Relaxed structures: P3121 AlPO4(0001) on R-3m Ba3As2O8(0001)

4 cells of AlPO4(0001) on 3 of Ba3As2O8(0001), with [2-1-10] along [10-10]; the film is strained by +1.8% and +1.8% in the plane and −1.5% along its normal. The learned potential PET-MAD placed the film on the substrate, for up to three pairs of terminations. DFT then relaxed up to 6 Å on each side of the interface, with the rest of the substrate held and the rest of the film rigid, and the same atoms of each slab alone.

The interface (24 Al, 18 As, 27 Ba, 168 O and 24 P atoms), relaxed in r2SCAN+rVV10:
261
Lattice="0 9.9625 0 -8.6278 -4.9813 0 0 0 56" pbc="T T F"
Ba -5.747 -0.002 7.17
Ba -8.623 4.979 7.17
Ba -2.872 4.979 7.17
O -7.117 -2.513 7.608
O -2.89 0.076 7.598
O -7.248 2.444 7.605
O -1.496 2.444 7.605
O -4.241 2.469 7.608
O -5.766 5.057 7.598
O -0.015 5.057 7.598
O -4.372 7.425 7.605
O -1.365 7.45 7.608
As -2.875 1.66 8.198
As -5.751 6.641 8.198
As 0.001 6.641 8.198
O -5.752 -0.003 9.627
O -2.876 4.978 9.627
O 0 9.959 9.627
Ba -8.626 -1.656 9.685
Ba -2.874 -1.656 9.685
Ba -5.75 3.325 9.685
O -2.876 1.651 9.894
O -5.752 6.632 9.894
O 0 6.632 9.894
As -5.752 0 11.319
As 0 0 11.319
As -2.876 4.981 11.319
O -7.14 -0.802 11.875
O -4.364 -0.801 11.875
O -1.388 -0.801 11.875
O -5.752 1.603 11.875
O 0 1.603 11.875
O -7.24 4.18 11.875
O -4.264 4.18 11.875
O -1.488 4.18 11.875
O -2.876 6.584 11.875
Ba -5.752 -3.321 12.444
Ba -2.876 1.66 12.444
Ba 0 6.642 12.444
Ba -2.876 -1.66 14.09
Ba -5.752 3.321 14.09
Ba 0 3.321 14.09
O -7.24 -4.18 14.658
O -5.752 -1.603 14.658
O -7.14 0.801 14.658
O -4.364 0.802 14.658
O -1.388 0.801 14.658
O -2.876 3.378 14.658
O -4.264 5.783 14.658
O -1.488 5.783 14.658
O 0 8.36 14.658
As -5.752 0 15.238
As 0 0 15.238
As -2.876 4.981 15.238
O -2.876 -1.66 16.669
O -5.752 3.321 16.669
O 0 3.321 16.669
Ba -5.752 -3.321 16.801
Ba -2.876 1.66 16.801
Ba 0 6.642 16.801
O -5.752 0 16.932
O 0 0 16.932
O -2.876 4.981 16.932
As -2.876 -1.66 18.363
As -5.752 3.321 18.363
As 0 3.321 18.363
O -7.24 -2.462 18.943
O -4.264 -2.462 18.943
O -2.876 -0.057 18.943
O -7.14 2.519 18.943
O -4.364 2.519 18.943
O -1.388 2.519 18.943
O -5.752 4.924 18.943
O 0 4.924 18.943
O -1.488 7.501 18.943
Ba -5.752 0 19.511
Ba 0 0 19.511
Ba -2.876 4.981 19.511
Ba -5.752 -3.321 21.158
Ba -2.876 1.66 21.158
Ba 0 6.642 21.158
O -8.604 -3.281 21.716
O -7.227 -0.86 21.659
O -1.508 -0.807 21.717
O -5.801 1.728 21.656
O -4.372 4.042 21.709
O -2.85 6.75 21.724
O -4.257 -0.819 21.799
O -1.348 4.043 21.764
O -7.163 4.125 21.846
As -8.552 -1.689 22.319
As -2.867 -1.629 22.345
As -5.767 3.292 22.339
O -5.259 6.262 23.587
Ba -2.857 4.925 23.748
O -0.35 6.257 23.748
Ba -0.164 0.101 23.923
Ba -5.885 0.163 23.89
O -8.322 -1.765 23.983
O -2.76 -1.556 24.02
O -5.704 3.092 24.006
O -2.401 2.037 24.197
As -5.5 6.514 25.219
As -0.24 6.512 25.408
O -5.513 -1.806 25.59
As -3.032 1.979 25.745
O -6.928 5.778 25.71
O -0.353 8.136 25.801
O -4.24 0.856 25.904
O -7.457 0.856 26.009
O -4.109 5.934 26.012
O -1.569 5.713 26.175
O -3.495 3.544 26.259
Ba -3.079 -1.512 26.72
Ba -7.843 -1.807 26.773
O -1.796 1.518 26.899
Ba -6.427 3.384 26.964
Al -2.904 5.026 27.174
O -5.864 -3.106 28.253
O -1.798 4.001 28.272
O -8.449 4.226 28.38
Al -2.35 1.522 28.612
O -4.052 1.818 28.615
O -3.513 6.015 28.555
O -6.531 1.933 29.022
O -2.147 -0.171 29.073
O -8.06 -1.196 29.201
P -4.901 6.294 29.247
P -0.875 3.886 29.508
P -0.793 9.077 29.493
P -5.238 1.482 29.603
O -5.37 4.915 29.81
O -5.218 -0.031 29.856
O -1.384 2.372 29.948
O -1.184 7.632 29.866
O -4.646 7.245 30.451
O -1.174 4.883 30.605
O -0.344 -0.169 30.784
O -4.854 2.25 30.888
Al -5.012 -1.155 31.171
Al -0.9 6.532 31.203
Al -5.109 3.941 31.257
Al -0.749 1.391 31.378
O -7.977 -2.821 31.963
O -3.648 -0.445 32.007
O -8.049 2.056 31.998
O -3.683 4.605 31.997
O -6.293 -1.103 32.406
O -6.406 3.925 32.421
O -2.059 1.431 32.481
O -2.064 6.48 32.497
P -7.469 3.02 33.043
P -7.415 -1.913 33.059
P -3.155 0.531 33.065
P -3.131 5.544 33.062
O -8.552 -1.02 33.589
O -4.238 1.471 33.589
O -8.552 3.962 33.589
O -4.238 6.452 33.589
O -6.883 -2.79 34.201
O -2.57 -0.299 34.201
O -6.883 2.191 34.201
O -2.57 4.682 34.201
Al -5.412 1.559 34.873
Al -1.098 4.049 34.873
Al -5.412 6.54 34.873
Al -1.098 9.03 34.873
O -5.64 -0.035 35.536
O -1.326 2.456 35.536
O -5.64 4.946 35.536
O -1.326 7.437 35.536
O -4.845 -2.344 36.124
O -0.531 0.146 36.124
O -4.845 2.637 36.124
O -0.531 5.128 36.124
P -5.089 -0.928 36.65
P -0.775 1.563 36.65
P -5.089 4.053 36.65
P -0.775 6.544 36.65
O -8.07 -2.869 37.158
O -3.756 -0.378 37.158
O -8.07 2.113 37.158
O -3.756 4.603 37.158
O -6.119 -0.942 37.781
O -1.805 1.549 37.781
O -6.119 4.04 37.781
O -1.805 6.53 37.781
Al -7.408 -1.898 38.445
Al -3.094 0.592 38.445
Al -7.408 3.083 38.445
Al -3.094 5.574 38.445
O -4.36 1.587 39.109
O -0.046 4.078 39.109
O -4.36 6.569 39.109
O -0.046 9.059 39.109
O -6.759 -2.927 39.699
O -2.445 -0.436 39.699
O -6.759 2.054 39.699
O -2.445 4.545 39.699
P -5.41 1.556 40.222
P -1.096 4.047 40.222
P -5.41 6.538 40.222
P -1.096 9.028 40.222
O -5.599 0.126 40.728
O -1.286 2.616 40.728
O -5.599 5.107 40.728
O -1.286 7.598 40.728
O -4.905 -2.528 41.354
O -0.591 -0.037 41.354
O -4.905 2.453 41.354
O -0.591 4.944 41.354
Al -5.091 -0.932 42.017
Al -0.777 1.559 42.017
Al -5.091 4.049 42.017
Al -0.777 6.54 42.017
O -7.913 -2.818 42.678
O -3.599 -0.327 42.678
O -7.913 2.164 42.678
O -3.599 4.654 42.678
O -6.306 -0.979 43.271
O -1.992 1.511 43.271
O -6.306 4.002 43.271
O -1.992 6.493 43.271
P -7.353 -1.958 43.818
P -3.046 0.545 43.811
P -7.353 3.023 43.818
P -3.046 5.526 43.811
O -4.17 1.351 44.438
O -4.17 6.332 44.438
O -8.453 -1.13 44.486
O -8.453 3.851 44.486
O -6.753 -2.892 44.856
O -2.436 -0.361 44.872
O -6.753 2.089 44.856
O -2.436 4.62 44.872
Al -5.352 1.492 45.699
Al -1.077 4.011 45.706
Al -5.352 6.473 45.699
Al -1.077 8.992 45.706
O -5.918 -0.101 46.347
O -5.918 4.88 46.347
O -1.431 2.428 46.4
O -1.431 7.409 46.4
O -4.813 -2.32 46.863
O -0.127 0.222 46.857
O -4.813 2.661 46.863
O -0.127 5.204 46.857
O -7.851 -2.394 47.4
P -4.842 -0.888 47.418
O -7.851 2.587 47.4
P -4.842 4.093 47.418
Al -7.302 -0.728 47.468
O -3.58 -0.157 47.481
P -0.557 1.759 47.49
Al -7.302 4.253 47.468
O -3.58 4.824 47.481
P -0.557 6.74 47.49
O -5.903 -0.833 48.563
O -5.903 4.148 48.563
O -1.074 1.516 48.824
O -1.074 6.498 48.824

The strained slab of P3121 AlPO4(0001) alone (24 Al, 96 O and 24 P atoms), relaxed in r2SCAN+rVV10:
144
Lattice="0 9.9625 0 -8.6278 -4.9813 0 0 0 34.56" pbc="T T F"
O -0.815 4.026 6.889
O -0.815 9.007 6.889
O -4.587 1.653 7.157
O -4.587 6.634 7.158
O -6.926 -2.695 8.242
P -1.325 -0.742 8.227
O -6.926 2.287 8.242
P -1.325 4.24 8.227
O -2.663 0.08 8.337
P -5.653 1.575 8.296
Al -3.202 1.747 8.262
O -2.663 5.061 8.338
P -5.653 6.556 8.296
Al -3.202 6.728 8.262
O -5.663 0.136 8.834
O -1.746 2.691 8.846
O -5.663 5.117 8.834
O -1.746 7.672 8.847
O -0.452 -0.091 9.329
O -0.453 4.891 9.329
O -4.591 -2.619 9.384
O -4.591 2.363 9.384
Al -5.16 -1.023 10.019
Al -0.807 1.499 10.012
Al -5.16 3.958 10.019
Al -0.807 6.48 10.012
O -8.076 -2.905 10.868
O -3.763 -0.452 10.884
O -8.076 2.076 10.868
O -3.763 4.529 10.884
O -6.381 -1.134 11.242
O -2.096 1.357 11.193
O -6.381 3.848 11.242
O -2.096 6.339 11.193
P -7.474 -1.958 11.899
P -3.169 0.519 11.892
P -7.474 3.023 11.899
P -3.169 5.5 11.892
O -8.552 -1.015 12.431
O -4.239 1.475 12.431
O -8.552 3.966 12.431
O -4.239 6.457 12.431
O -6.884 -2.786 13.044
O -2.57 -0.295 13.044
O -6.884 2.196 13.044
O -2.57 4.686 13.044
Al -5.413 1.563 13.716
Al -1.099 4.053 13.716
Al -5.413 6.544 13.716
Al -1.099 9.035 13.716
O -5.641 -0.031 14.378
O -1.327 2.46 14.378
O -5.641 4.951 14.378
O -1.327 7.441 14.378
O -4.846 -2.34 14.967
O -0.532 0.151 14.967
O -4.846 2.642 14.967
O -0.532 5.132 14.967
P -5.09 -0.924 15.493
P -0.776 1.567 15.493
P -5.09 4.058 15.493
P -0.776 6.548 15.493
O -8.071 -2.864 16
O -3.757 -0.373 16
O -8.071 2.117 16
O -3.757 4.608 16
O -6.119 -0.938 16.623
O -1.805 1.553 16.623
O -6.119 4.044 16.623
O -1.805 6.534 16.623
Al -7.409 -1.894 17.288
Al -3.095 0.597 17.288
Al -7.409 3.087 17.288
Al -3.095 5.578 17.288
O -4.361 1.592 17.952
O -0.047 4.082 17.952
O -4.361 6.573 17.952
O -0.047 9.064 17.952
O -6.76 -2.923 18.542
O -2.446 -0.432 18.542
O -6.76 2.058 18.542
O -2.446 4.549 18.542
P -5.411 1.561 19.065
P -1.097 4.051 19.065
P -5.411 6.542 19.065
P -1.097 9.033 19.065
O -5.6 0.13 19.57
O -1.286 2.621 19.57
O -5.6 5.111 19.57
O -1.286 7.602 19.57
O -4.906 -2.524 20.197
O -0.592 -0.033 20.197
O -4.906 2.458 20.197
O -0.592 4.948 20.197
Al -5.092 -0.928 20.859
Al -0.778 1.563 20.859
Al -5.092 4.054 20.859
Al -0.778 6.544 20.859
O -7.914 -2.813 21.521
O -3.6 -0.323 21.521
O -7.914 2.168 21.521
O -3.6 4.659 21.521
O -6.306 -0.975 22.113
O -1.993 1.516 22.113
O -6.306 4.006 22.113
O -1.993 6.497 22.113
P -7.353 -1.954 22.66
P -3.047 0.549 22.654
P -7.353 3.028 22.66
P -3.047 5.53 22.654
O -8.454 -1.126 23.328
O -4.171 1.355 23.28
O -8.454 3.855 23.328
O -4.171 6.337 23.28
O -6.753 -2.888 23.698
O -2.437 -0.357 23.714
O -6.753 2.094 23.698
O -2.437 4.624 23.714
Al -5.352 1.496 24.542
Al -1.077 4.015 24.549
Al -5.352 6.477 24.542
Al -1.077 8.996 24.549
O -5.918 -0.097 25.189
O -1.431 2.432 25.242
O -5.918 4.884 25.189
O -1.431 7.413 25.242
O -4.814 -2.316 25.706
O -0.127 0.227 25.699
O -4.814 2.665 25.706
O -0.127 5.208 25.699
O -7.852 -2.39 26.243
O -7.852 2.591 26.243
P -4.843 -0.883 26.261
Al -7.303 -0.724 26.31
O -3.581 -0.153 26.323
P -0.558 1.763 26.332
P -4.843 4.098 26.261
Al -7.303 4.257 26.31
O -3.581 4.829 26.323
P -0.558 6.744 26.332
O -5.904 -0.829 27.405
O -5.904 4.152 27.405
O -1.075 1.521 27.667
O -1.075 6.502 27.667
